Relaxed crystal structures

La4Ce7O20 (P-1), relaxed in r2SCAN:
{"group": "P-1", "cell": {"a": 6.718, "b": 6.833, "c": 10.412, "alpha": 96.42, "beta": 89.75, "gamma": 100}, "sites": [["Ce", "1a", 0, 0, 0], ["La", "2i", 0.1172, 0.5535, 0.1737], ["La", "2i", 0.18, 0.105, 0.3644], ["Ce", "2i", 0.2715, 0.6404, 0.5261], ["Ce", "2i", 0.3583, 0.1446, 0.7248], ["Ce", "2i", 0.4694, 0.7367, 0.9201], ["O", "2i", 0.0452, 0.4325, 0.3791], ["O", "2i", 0.0444, 0.1491, 0.8028], ["O", "2i", 0.1433, 0.6773, 0.9634], ["O", "2i", 0.1694, 0.9432, 0.566], ["O", "2i", 0.2036, 0.2133, 0.1425], ["O", "2i", 0.3214, 0.7966, 0.3379], ["O", "2i", 0.3518, 0.0372, 0.9266], ["O", "2i", 0.3654, 0.3436, 0.5504], ["O", "2i", 0.4486, 0.8057, 0.7044], ["O", "2i", 0.4825, 0.5872, 0.1262]]}

Ce6ScO12 (R-3), relaxed in r2SCAN:
{"group": "R-3", "cell": {"a": 10.123, "c": 9.52}, "sites": [["Ce", "18f", 0.0515, 0.2591, 0.658], ["Sc", "3a", 0, 0, 0], ["O", "18f", 0.0354, 0.2229, 0.3996], ["O", "18f", 0.0389, 0.2033, 0.8932]]}
